Relaxed structures from a DFT study of these cases:
- Ir (Fm-3m)
- pseudomorphic Ir on Ti(0001)

They can include metastable forms and reference structures, such as a clean host or a free molecule. Learned potentials proposed many of the starting structures, and made any amorphous part.

Whole layers (IrTi8, net moment 1.3 μB), relaxed in r2SCAN+rVV10 with the first 2 atoms held:
9
Lattice="2.928 0 0 1.464 2.5357 0 0 0 38.2" pbc="T T F"
Ti 0 0 2
Ti 2.928 1.691 4.313
Ti 0 0 6.682
Ti 2.928 1.69 8.982
Ti 0 0 11.311
Ti 2.928 1.691 13.597
Ti 0 0 15.968
Ti 2.928 1.691 18.262
Ir 0 0 20.183

Whole layers (IrTi8, net moment 1.3 μB), relaxed in r2SCAN+rVV10 with the first 2 atoms held:
9
Lattice="2.928 0 0 1.464 2.5357 0 0 0 38.2" pbc="T T F"
Ti 0 0 2
Ti 2.928 1.691 4.313
Ti 1.464 2.535 6.681
Ti 2.928 1.69 8.984
Ti 2.928 0.001 11.31
Ti 2.928 1.691 13.598
Ti 2.928 0.001 15.972
Ti 2.928 1.692 18.247
Ir 1.464 0.847 20.159

Whole layers (IrTi8, net moment 0.7 μB), relaxed in PBEsol with the first 2 atoms held:
9
Lattice="2.9011 0 0 1.4506 2.5124 0 0 0 37.8489" pbc="T T F"
Ti 0 0 1.982
Ti 2.901 1.675 4.273
Ti 2.901 0.001 6.593
Ti 2.901 1.676 8.888
Ti 2.901 0.002 11.185
Ti 2.901 1.677 13.462
Ti 2.901 0.002 15.808
Ti 2.901 1.677 18.06
Ir 1.451 0.84 19.989

Whole layers (IrTi8, net moment 0.6 μB), relaxed in rev-vdW-DF2 with the first 2 atoms held:
9
Lattice="2.9159 0 0 1.458 2.5253 0 0 0 38.0422" pbc="T T F"
Ti 0 0 1.992
Ti 2.916 1.683 4.295
Ti 0 0 6.629
Ti 2.916 1.684 8.936
Ti 0 0 11.244
Ti 2.916 1.684 13.534
Ti 2.916 0.001 15.895
Ti 2.916 1.684 18.156
Ir 1.458 0.843 20.098

Whole layers (IrTi8, net moment 1.1 μB), relaxed in RPBE with the first 2 atoms held:
9
Lattice="2.9669 0 0 1.4835 2.5694 0 0 0 38.7077" pbc="T T F"
Ti 0 0 2.027
Ti 2.967 1.713 4.37
Ti 0 0 6.749
Ti 2.967 1.714 9.091
Ti 2.967 0.001 11.448
Ti 2.967 1.714 13.771
Ti 2.967 0.002 16.178
Ti 2.967 1.715 18.491
Ir 1.483 0.858 20.424

Whole layers (Ir2Ti8, net moment 0.7 μB), relaxed in r2SCAN+rVV10 with the first 2 atoms held:
10
Lattice="2.928 0 0 1.464 2.5357 0 0 0 38.2" pbc="T T F"
Ti 0 0 2
Ti 2.928 1.691 4.313
Ti 2.928 0.001 6.682
Ti 2.928 1.692 8.983
Ti 2.928 0.001 11.308
Ti 2.928 1.692 13.6
Ti 2.928 0.003 15.954
Ti 2.928 1.694 18.237
Ir 1.464 0.85 20.27
Ir 2.928 1.696 22.338

Whole layers (Ir2Ti8, net moment 1.9 μB), relaxed in r2SCAN+rVV10 with the first 2 atoms held:
10
Lattice="2.928 0 0 1.464 2.5357 0 0 0 38.2" pbc="T T F"
Ti 0 0 2
Ti 2.928 1.691 4.313
Ti 1.464 2.533 6.683
Ti 2.928 1.686 8.983
Ti 1.464 2.529 11.311
Ti 2.928 1.682 13.597
Ti 1.464 2.526 15.963
Ti 2.928 1.678 18.236
Ir 1.464 2.519 20.301
Ir 2.928 1.674 22.363

Whole layers (Ir2Ti8, net moment 0.7 μB), relaxed in PBEsol with the first 2 atoms held:
10
Lattice="2.9011 0 0 1.4506 2.5124 0 0 0 37.8489" pbc="T T F"
Ti 0 0 1.982
Ti 2.901 1.675 4.273
Ti 0 0.001 6.593
Ti 2.901 1.676 8.885
Ti 2.901 0.001 11.182
Ti 2.901 1.677 13.459
Ti 2.901 0.002 15.789
Ti 2.901 1.677 18.045
Ir 1.451 0.841 20.107
Ir 2.901 1.678 22.175

Whole layers (Ir2Ti8, net moment 0.6 μB), relaxed in rev-vdW-DF2 with the first 2 atoms held:
10
Lattice="2.9159 0 0 1.458 2.5253 0 0 0 38.0422" pbc="T T F"
Ti 0 0 1.992
Ti 2.916 1.683 4.295
Ti 0 0 6.63
Ti 2.916 1.683 8.935
Ti 0 0 11.245
Ti 2.916 1.683 13.535
Ti 0 0 15.88
Ti 2.916 1.684 18.145
Ir 1.458 0.843 20.215
Ir 2.916 1.684 22.309

Whole layers (Ir2Ti8, net moment 0.8 μB), relaxed in RPBE with the first 2 atoms held:
10
Lattice="2.9669 0 0 1.4835 2.5694 0 0 0 38.7077" pbc="T T F"
Ti 0 0 2.027
Ti 2.967 1.713 4.37
Ti 0 0 6.751
Ti 2.967 1.713 9.091
Ti 2.967 0.001 11.448
Ti 2.967 1.714 13.775
Ti 2.967 0.001 16.164
Ti 2.967 1.714 18.479
Ir 1.483 0.858 20.547
Ir 2.967 1.715 22.641

Whole layers (Ir3Ti8, net moment 0.7 μB), relaxed in r2SCAN+rVV10 with the first 2 atoms held:
11
Lattice="2.928 0 0 1.464 2.5357 0 0 0 38.2" pbc="T T F"
Ti 0 0 2
Ti 2.928 1.691 4.313
Ti 2.928 0.007 6.68
Ti 2.928 1.704 8.984
Ti 2.928 0.02 11.307
Ti 2.928 1.717 13.597
Ti 2.928 0.034 15.958
Ti 2.928 1.729 18.224
Ir 1.464 0.89 20.237
Ir 2.928 1.737 22.391
Ir 2.928 0.047 24.427

Whole layers (Ir3Ti8, net moment 0.4 μB), relaxed in r2SCAN+rVV10 with the first 2 atoms held:
11
Lattice="2.928 0 0 1.464 2.5357 0 0 0 38.2" pbc="T T F"
Ti 0 0 2
Ti 2.928 1.691 4.313
Ti 1.464 2.535 6.68
Ti 2.928 1.688 8.983
Ti 1.464 2.533 11.307
Ti 2.928 1.687 13.597
Ti 1.464 2.531 15.957
Ti 2.928 1.686 18.222
Ir 1.464 0.842 20.237
Ir 2.928 1.687 22.367
Ir 1.464 0.842 24.393

Whole layers (Ir3Ti8, net moment 0.7 μB), relaxed in PBEsol with the first 2 atoms held:
11
Lattice="2.9011 0 0 1.4506 2.5124 0 0 0 37.8489" pbc="T T F"
Ti 0 0 1.982
Ti 2.901 1.675 4.273
Ti 1.451 2.507 6.594
Ti 2.901 1.664 8.889
Ti 1.451 2.498 11.185
Ti 2.901 1.657 13.465
Ti 1.451 2.492 15.803
Ti 2.901 1.656 18.042
Ir 1.451 0.823 20.08
Ir 2.901 1.66 22.235
Ir 1.451 2.498 24.285

Whole layers (Ir3Ti8, net moment 0.6 μB), relaxed in rev-vdW-DF2 with the first 2 atoms held:
11
Lattice="2.9159 0 0 1.458 2.5253 0 0 0 38.0422" pbc="T T F"
Ti 0 0 1.992
Ti 2.916 1.683 4.295
Ti 2.916 0.003 6.628
Ti 2.916 1.688 8.935
Ti 2.916 0.005 11.242
Ti 2.916 1.689 13.534
Ti 2.916 0.008 15.886
Ti 2.916 1.693 18.134
Ir 1.458 0.856 20.18
Ir 2.916 1.698 22.36
Ir 2.916 0.015 24.429

Whole layers (Ir3Ti8, net moment 1.1 μB), relaxed in RPBE with the first 2 atoms held:
11
Lattice="2.9669 0 0 1.4835 2.5694 0 0 0 38.7077" pbc="T T F"
Ti 0 0 2.027
Ti 2.967 1.713 4.37
Ti 1.483 2.569 6.751
Ti 2.967 1.712 9.094
Ti 1.483 2.568 11.449
Ti 2.967 1.711 13.776
Ti 1.483 2.568 16.175
Ti 2.967 1.712 18.475
Ir 1.483 0.861 20.519
Ir 2.967 1.718 22.703
Ir 2.967 0.005 24.767

Whole layers (IrTi8, net moment 0.2 μB), relaxed in r2SCAN+rVV10 with the first 2 atoms held:
9
Lattice="2.928 0 0 1.464 2.5357 0 0 0 38.2" pbc="T T F"
Ti 0 0 2
Ti 2.928 1.691 4.313
Ti 2.928 0.001 6.677
Ti 2.928 1.692 8.993
Ti 2.928 0.003 11.281
Ti 2.928 1.694 13.653
Ti 2.928 0.003 15.909
Ir 2.928 1.694 18.037
Ti 2.928 0.004 20.051

Whole layers (IrTi8, net moment 0.7 μB), relaxed in r2SCAN+rVV10 with the first 2 atoms held:
9
Lattice="2.928 0 0 1.464 2.5357 0 0 0 38.2" pbc="T T F"
Ti 0 0 2
Ti 2.928 1.691 4.313
Ti 2.928 0.001 6.678
Ti 2.928 1.692 8.996
Ti 2.928 0.002 11.285
Ti 2.928 1.693 13.66
Ti 2.928 0.003 15.919
Ir 2.928 1.694 18.05
Ti 1.464 0.849 20.088

Whole layers (IrTi8, net moment 0.6 μB), relaxed in PBEsol with the first 2 atoms held:
9
Lattice="2.9011 0 0 1.4506 2.5124 0 0 0 37.8489" pbc="T T F"
Ti 0 0 1.982
Ti 2.901 1.675 4.273
Ti 1.451 2.51 6.596
Ti 2.901 1.671 8.894
Ti 1.451 2.507 11.173
Ti 2.901 1.668 13.509
Ti 1.451 2.505 15.755
Ir 2.901 1.667 17.882
Ti 1.451 2.504 19.913

Whole layers (IrTi8, net moment 1.9 μB), relaxed in rev-vdW-DF2 with the first 2 atoms held:
9
Lattice="2.9159 0 0 1.458 2.5253 0 0 0 38.0422" pbc="T T F"
Ti 0 0 1.992
Ti 2.916 1.683 4.295
Ti 2.916 0.002 6.63
Ti 2.916 1.688 8.941
Ti 2.916 0.006 11.232
Ti 2.916 1.691 13.582
Ti 2.916 0.008 15.837
Ir 2.916 1.693 17.976
Ti 2.916 0.01 20.026

Whole layers (IrTi8, net moment 0.3 μB), relaxed in RPBE with the first 2 atoms held:
9
Lattice="2.9669 0 0 1.4835 2.5694 0 0 0 38.7077" pbc="T T F"
Ti 0 0 2.027
Ti 2.967 1.713 4.37
Ti 1.483 2.568 6.748
Ti 2.967 1.71 9.099
Ti 1.483 2.565 11.426
Ti 2.967 1.708 13.825
Ti 1.483 2.564 16.117
Ir 2.967 1.707 18.274
Ti 1.483 2.563 20.313
